Relaxed structures from a DFT study of Ta(CH3CH(CH2)CH3)F4 adsorbed on Al-terminated Al3Ta(110)

They can include metastable forms and reference structures, such as a clean host or a free molecule. Learned potentials proposed many of the starting structures, and made any amorphous part.

A slab (Al66C4F4H9Ta19), relaxed in rev-vdW-DF2 with the first 48 atoms held:
102
Lattice="10.8783 0 0 -2.7196 12.8247 0 0 0 27.5" pbc="T T F"
Al 1.36 2.138 6
Al 4.079 2.138 6
Al 6.799 2.138 6
Al 9.518 2.138 6
Al -1.36 6.412 6
Al 1.36 6.412 6
Al 4.079 6.412 6
Al 6.799 6.412 6
Al -1.36 10.687 6
Al 1.36 10.687 6
Al 4.079 10.687 6
Al 6.799 10.687 6
Al 0 0 7.36
Ta 2.72 0 7.36
Al 5.439 0 7.36
Ta 8.159 0 7.36
Ta 0 4.275 7.36
Al 2.72 4.275 7.36
Ta 5.439 4.275 7.36
Al 8.159 4.275 7.36
Al 0 8.55 7.36
Ta 2.72 8.55 7.36
Al 5.439 8.55 7.36
Ta 8.159 8.55 7.36
Al 1.36 2.138 8.72
Al 4.079 2.138 8.72
Al 6.799 2.138 8.72
Al 9.518 2.138 8.72
Al -1.36 6.412 8.72
Al 1.36 6.412 8.72
Al 4.079 6.412 8.72
Al 6.799 6.412 8.72
Al -1.36 10.687 8.72
Al 1.36 10.687 8.72
Al 4.079 10.687 8.72
Al 6.799 10.687 8.72
Ta 0 0 10.079
Al 2.72 0 10.079
Ta 5.439 0 10.079
Al 8.159 0 10.079
Al 0 4.275 10.079
Ta 2.72 4.275 10.079
Al 5.439 4.275 10.079
Ta 8.159 4.275 10.079
Ta 0 8.55 10.079
Al 2.72 8.55 10.079
Ta 5.439 8.55 10.079
Al 8.159 8.55 10.079
Al 1.358 2.139 11.417
Al 4.076 2.136 11.42
Al 6.798 2.134 11.413
Al 9.519 2.14 11.413
Al 1.361 6.412 11.414
Al 4.084 6.415 11.41
Al 6.799 6.404 11.399
Al 9.519 6.405 11.399
Al -1.359 10.694 11.4
Al 1.361 10.687 11.414
Al 4.083 10.684 11.412
Al 6.8 10.695 11.397
Ta -0.001 4.291 12.794
Ta 5.44 4.275 12.78
Ta 8.151 8.55 12.763
Ta -0.002 12.811 12.8
Ta 5.442 12.821 12.776
Al -0.023 8.549 12.944
Ta 2.753 8.549 12.877
Al 0.001 0.021 12.993
Al 2.712 4.294 13.02
Al 8.159 4.256 12.993
Al 5.47 8.55 12.991
Al 2.712 12.802 13.023
Al 6.822 6.39 14.019
Al 9.467 6.41 14.021
Al -1.411 10.691 14.02
Al 6.821 10.71 14.018
Al 1.361 2.141 14.061
Al 4.079 2.139 14.062
Al 6.796 2.131 14.053
Al 9.518 2.138 14.051
Al 1.252 6.435 14.114
Al 4.131 6.35 14.077
Al 1.256 10.662 14.114
Al 4.133 10.748 14.082
Ta 2.773 8.547 15.706
F 3.722 6.575 15.819
F 3.737 10.508 15.825
F 1.295 7.21 15.978
H 5.897 8.456 16.003
F 1.302 9.894 15.978
C 5.713 8.486 17.101
H 5.981 10.656 17.199
H 5.874 6.312 17.294
H 7.428 7.178 17.441
C 4.19 8.531 17.36
H 7.492 9.72 17.374
C 6.418 9.74 17.624
C 6.353 7.222 17.683
H 3.862 7.649 17.942
H 3.913 9.432 17.939
H 6.326 9.803 18.721
H 6.253 7.213 18.781

A slab (Al66C4F4H9Ta19), relaxed in rev-vdW-DF2 with the first 48 atoms held:
102
Lattice="10.8783 0 0 -2.7196 12.8247 0 0 0 27.5" pbc="T T F"
Al 1.36 2.138 6
Al 4.079 2.138 6
Al 6.799 2.138 6
Al 9.518 2.138 6
Al -1.36 6.412 6
Al 1.36 6.412 6
Al 4.079 6.412 6
Al 6.799 6.412 6
Al -1.36 10.687 6
Al 1.36 10.687 6
Al 4.079 10.687 6
Al 6.799 10.687 6
Al 0 0 7.36
Ta 2.72 0 7.36
Al 5.439 0 7.36
Ta 8.159 0 7.36
Ta 0 4.275 7.36
Al 2.72 4.275 7.36
Ta 5.439 4.275 7.36
Al 8.159 4.275 7.36
Al 0 8.55 7.36
Ta 2.72 8.55 7.36
Al 5.439 8.55 7.36
Ta 8.159 8.55 7.36
Al 1.36 2.138 8.72
Al 4.079 2.138 8.72
Al 6.799 2.138 8.72
Al 9.518 2.138 8.72
Al -1.36 6.412 8.72
Al 1.36 6.412 8.72
Al 4.079 6.412 8.72
Al 6.799 6.412 8.72
Al -1.36 10.687 8.72
Al 1.36 10.687 8.72
Al 4.079 10.687 8.72
Al 6.799 10.687 8.72
Ta 0 0 10.079
Al 2.72 0 10.079
Ta 5.439 0 10.079
Al 8.159 0 10.079
Al 0 4.275 10.079
Ta 2.72 4.275 10.079
Al 5.439 4.275 10.079
Ta 8.159 4.275 10.079
Ta 0 8.55 10.079
Al 2.72 8.55 10.079
Ta 5.439 8.55 10.079
Al 8.159 8.55 10.079
Al 1.361 2.13 11.398
Al 4.081 2.135 11.425
Al 6.804 2.139 11.405
Al 9.52 2.13 11.401
Al -1.358 6.421 11.399
Al 1.361 6.42 11.399
Al 4.081 6.414 11.424
Al 6.804 6.411 11.406
Al -1.357 10.693 11.412
Al 1.358 10.689 11.419
Al 4.076 10.684 11.419
Al 6.8 10.683 11.411
Ta 2.72 0.021 12.798
Ta -0.013 4.276 12.767
Ta 2.718 8.533 12.804
Ta 8.165 8.55 12.771
Ta 5.444 12.821 12.776
Al 2.696 4.274 12.922
Ta 5.479 4.274 12.852
Al 5.426 0.016 13.012
Al 8.192 4.276 13.027
Al 5.427 8.53 13.012
Al 0.003 8.573 12.991
Al -2.715 12.805 12.99
Al 1.314 2.135 14.021
Al 9.55 2.111 14.023
Al -1.329 6.44 14.022
Al 1.313 6.417 14.021
Al 6.8 10.68 14.05
Al 6.863 2.03 14.081
Al 3.977 2.187 14.15
Al 3.979 6.361 14.149
Al 6.865 6.52 14.083
Al -1.355 10.691 14.05
Al 1.363 10.69 14.064
Al 4.08 10.688 14.063
Ta 5.667 4.273 15.57
F 6.358 2.216 15.815
F 6.364 6.327 15.817
F 4.083 2.951 15.907
F 4.084 5.602 15.904
H 8.228 3.374 16.481
H 8.242 5.156 16.451
C 7.613 4.272 16.626
H 5.856 4.339 17.954
C 6.987 4.301 18.038
H 6.964 2.129 18.283
H 7.109 6.472 18.256
C 7.284 3.026 18.831
C 7.368 5.563 18.816
H 8.369 2.947 19.008
H 8.455 5.571 18.994
H 6.777 3.037 19.808
H 6.861 5.599 19.792

A slab (Al66C4F4H9Ta19), relaxed in rev-vdW-DF2 with the first 48 atoms held:
102
Lattice="10.8783 0 0 -2.7196 12.8247 0 0 0 27.5" pbc="T T F"
Al 1.36 2.138 6
Al 4.079 2.138 6
Al 6.799 2.138 6
Al 9.518 2.138 6
Al -1.36 6.412 6
Al 1.36 6.412 6
Al 4.079 6.412 6
Al 6.799 6.412 6
Al -1.36 10.687 6
Al 1.36 10.687 6
Al 4.079 10.687 6
Al 6.799 10.687 6
Al 0 0 7.36
Ta 2.72 0 7.36
Al 5.439 0 7.36
Ta 8.159 0 7.36
Ta 0 4.275 7.36
Al 2.72 4.275 7.36
Ta 5.439 4.275 7.36
Al 8.159 4.275 7.36
Al 0 8.55 7.36
Ta 2.72 8.55 7.36
Al 5.439 8.55 7.36
Ta 8.159 8.55 7.36
Al 1.36 2.138 8.72
Al 4.079 2.138 8.72
Al 6.799 2.138 8.72
Al 9.518 2.138 8.72
Al -1.36 6.412 8.72
Al 1.36 6.412 8.72
Al 4.079 6.412 8.72
Al 6.799 6.412 8.72
Al -1.36 10.687 8.72
Al 1.36 10.687 8.72
Al 4.079 10.687 8.72
Al 6.799 10.687 8.72
Ta 0 0 10.079
Al 2.72 0 10.079
Ta 5.439 0 10.079
Al 8.159 0 10.079
Al 0 4.275 10.079
Ta 2.72 4.275 10.079
Al 5.439 4.275 10.079
Ta 8.159 4.275 10.079
Ta 0 8.55 10.079
Al 2.72 8.55 10.079
Ta 5.439 8.55 10.079
Al 8.159 8.55 10.079
Al 1.361 2.139 11.424
Al 4.085 2.136 11.406
Al 6.801 2.146 11.399
Al 9.52 2.145 11.4
Al 1.357 6.409 11.419
Al 4.08 6.408 11.411
Al 6.801 6.418 11.412
Al 9.517 6.413 11.419
Al -1.358 10.685 11.424
Al 1.365 10.688 11.407
Al 4.08 10.679 11.402
Al 6.8 10.68 11.398
Ta 8.147 0.001 12.765
Ta -0.001 4.26 12.803
Ta 5.445 4.275 12.77
Ta 2.724 8.546 12.776
Ta 8.159 8.571 12.797
Al 10.855 0.001 12.925
Ta 0.042 12.822 12.867
Al 5.474 0.002 13.019
Al 2.708 4.256 13.012
Al 8.162 4.298 12.992
Al 5.442 8.531 12.991
Al -0.012 8.563 13.006
Al 9.47 2.142 14.022
Al 6.829 2.165 14.023
Al 4.08 6.405 14.05
Al 4.109 10.663 14.028
Al 6.749 10.685 14.021
Al 1.258 2.095 14.148
Al 4.144 2.241 14.081
Al -1.357 6.416 14.064
Al 1.361 6.414 14.063
Al 6.803 6.415 14.05
Al 1.425 10.578 14.084
Al -1.469 10.727 14.145
Ta 0.203 12.814 15.58
F 3.656 2.037 15.811
F 0.882 10.741 15.801
F 1.364 1.331 15.909
F -1.383 11.51 15.904
H 5.57 0.757 16.233
H 2.691 11.847 16.584
C 2.161 12.814 16.627
C 4.561 0.31 18.104
H 3.967 1.244 18.148
H 0.05 11.847 18.284
H 6.427 1.395 18.446
H 1.577 11.059 18.718
C 1.03 12.014 18.767
C 5.857 0.564 18.886
H 3.778 12.492 18.866
H 0.83 12.245 19.824
H 5.645 0.81 19.938

A slab (Al66C4F4H9Ta19, net moment 0.3 μB), relaxed in rev-vdW-DF2 with the first 48 atoms held:
102
Lattice="10.8783 0 0 -2.7196 12.8247 0 0 0 27.5" pbc="T T F"
Al 1.36 2.138 6
Al 4.079 2.138 6
Al 6.799 2.138 6
Al 9.518 2.138 6
Al -1.36 6.412 6
Al 1.36 6.412 6
Al 4.079 6.412 6
Al 6.799 6.412 6
Al -1.36 10.687 6
Al 1.36 10.687 6
Al 4.079 10.687 6
Al 6.799 10.687 6
Al 0 0 7.36
Ta 2.72 0 7.36
Al 5.439 0 7.36
Ta 8.159 0 7.36
Ta 0 4.275 7.36
Al 2.72 4.275 7.36
Ta 5.439 4.275 7.36
Al 8.159 4.275 7.36
Al 0 8.55 7.36
Ta 2.72 8.55 7.36
Al 5.439 8.55 7.36
Ta 8.159 8.55 7.36
Al 1.36 2.138 8.72
Al 4.079 2.138 8.72
Al 6.799 2.138 8.72
Al 9.518 2.138 8.72
Al -1.36 6.412 8.72
Al 1.36 6.412 8.72
Al 4.079 6.412 8.72
Al 6.799 6.412 8.72
Al -1.36 10.687 8.72
Al 1.36 10.687 8.72
Al 4.079 10.687 8.72
Al 6.799 10.687 8.72
Ta 0 0 10.079
Al 2.72 0 10.079
Ta 5.439 0 10.079
Al 8.159 0 10.079
Al 0 4.275 10.079
Ta 2.72 4.275 10.079
Al 5.439 4.275 10.079
Ta 8.159 4.275 10.079
Ta 0 8.55 10.079
Al 2.72 8.55 10.079
Ta 5.439 8.55 10.079
Al 8.159 8.55 10.079
Al 1.359 2.139 11.425
Al 4.077 2.13 11.393
Al 6.797 2.128 11.393
Al 9.518 2.14 11.418
Al -1.359 6.411 11.416
Al 1.361 6.413 11.424
Al 4.08 6.42 11.394
Al 6.799 6.419 11.385
Al -1.361 10.687 11.422
Al 1.358 10.681 11.419
Al 4.079 10.686 11.416
Al 6.799 10.692 11.417
Ta 2.72 0.012 12.793
Ta 8.155 0.016 12.79
Ta -0.002 4.282 12.818
Ta 5.436 4.273 12.762
Ta 2.721 8.53 12.794
Ta 8.158 8.53 12.785
Al 2.734 4.272 12.936
Al 8.132 4.264 12.959
Al 5.44 8.573 12.992
Al 2.719 12.801 12.989
Al -0.001 0.046 13.061
Al 0 8.515 13.053
Al 4.107 2.123 14.012
Al 6.759 2.125 14.013
Al 4.115 6.422 14.014
Al 6.766 6.418 13.991
Al 1.408 2.149 14.131
Al 9.445 2.152 14.115
Al 1.42 6.402 14.131
Al 9.475 6.402 14.132
Al -1.363 10.689 14.061
Al 1.355 10.685 14.06
Al 4.079 10.686 14.057
Al 6.806 10.691 14.056
Ta -0.112 4.371 15.69
F 1.295 2.666 15.851
F 9.454 2.804 15.913
F 1.373 5.829 15.913
H 9.352 7.136 16.03
H 7.365 5.357 16.193
C 9.403 6.083 16.416
H 7.268 7.823 16.701
C 8.001 5.776 17.006
H -0.763 6.249 17.25
C 7.341 7.068 17.502
F 0.257 4.164 17.571
H 8.426 3.766 17.8
H 6.326 6.872 17.881
C 8.032 4.735 18.128
H 7.931 7.507 18.323
H 7.015 4.575 18.516
H 8.663 5.087 18.959

A slab (Al66C4F4H9Ta19), relaxed in rev-vdW-DF2 with the first 48 atoms held:
102
Lattice="10.8783 0 0 -2.7196 12.8247 0 0 0 27.5" pbc="T T F"
Al 1.36 2.138 6
Al 4.079 2.138 6
Al 6.799 2.138 6
Al 9.518 2.138 6
Al -1.36 6.412 6
Al 1.36 6.412 6
Al 4.079 6.412 6
Al 6.799 6.412 6
Al -1.36 10.687 6
Al 1.36 10.687 6
Al 4.079 10.687 6
Al 6.799 10.687 6
Al 0 0 7.36
Ta 2.72 0 7.36
Al 5.439 0 7.36
Ta 8.159 0 7.36
Ta 0 4.275 7.36
Al 2.72 4.275 7.36
Ta 5.439 4.275 7.36
Al 8.159 4.275 7.36
Al 0 8.55 7.36
Ta 2.72 8.55 7.36
Al 5.439 8.55 7.36
Ta 8.159 8.55 7.36
Al 1.36 2.138 8.72
Al 4.079 2.138 8.72
Al 6.799 2.138 8.72
Al 9.518 2.138 8.72
Al -1.36 6.412 8.72
Al 1.36 6.412 8.72
Al 4.079 6.412 8.72
Al 6.799 6.412 8.72
Al -1.36 10.687 8.72
Al 1.36 10.687 8.72
Al 4.079 10.687 8.72
Al 6.799 10.687 8.72
Ta 0 0 10.079
Al 2.72 0 10.079
Ta 5.439 0 10.079
Al 8.159 0 10.079
Al 0 4.275 10.079
Ta 2.72 4.275 10.079
Al 5.439 4.275 10.079
Ta 8.159 4.275 10.079
Ta 0 8.55 10.079
Al 2.72 8.55 10.079
Ta 5.439 8.55 10.079
Al 8.159 8.55 10.079
Al 1.358 2.139 11.417
Al 4.076 2.136 11.42
Al 6.798 2.134 11.413
Al 9.519 2.14 11.413
Al 1.361 6.412 11.414
Al 4.084 6.416 11.41
Al 6.799 6.404 11.398
Al 9.519 6.405 11.399
Al -1.359 10.694 11.4
Al 1.361 10.687 11.414
Al 4.083 10.684 11.412
Al 6.8 10.696 11.397
Ta -0.001 4.291 12.794
Ta 5.44 4.275 12.78
Ta 8.151 8.55 12.763
Ta -0.002 12.811 12.8
Ta 5.442 12.821 12.776
Al -0.023 8.549 12.944
Ta 2.753 8.549 12.877
Al 0 0.021 12.993
Al 2.711 4.294 13.02
Al 8.159 4.256 12.993
Al 5.47 8.55 12.99
Al 2.712 12.802 13.022
Al 6.821 6.39 14.018
Al 9.467 6.409 14.021
Al -1.412 10.691 14.021
Al 6.821 10.71 14.018
Al 1.361 2.14 14.061
Al 4.079 2.139 14.062
Al 6.796 2.131 14.053
Al 9.518 2.138 14.051
Al 1.252 6.434 14.114
Al 4.13 6.351 14.078
Al 1.255 10.662 14.114
Al 4.133 10.748 14.082
Ta 2.773 8.547 15.706
F 3.719 6.575 15.819
F 3.734 10.51 15.824
F 1.294 7.211 15.979
H 5.898 8.496 15.993
F 1.302 9.894 15.978
C 5.716 8.505 17.092
H 5.892 6.329 17.248
H 5.971 10.676 17.226
H 7.441 7.204 17.404
C 4.194 8.535 17.356
H 7.488 9.746 17.384
C 6.414 9.755 17.635
C 6.367 7.237 17.651
H 3.877 7.649 17.939
H 3.909 9.433 17.936
H 6.27 7.207 18.749
H 6.324 9.8 18.733
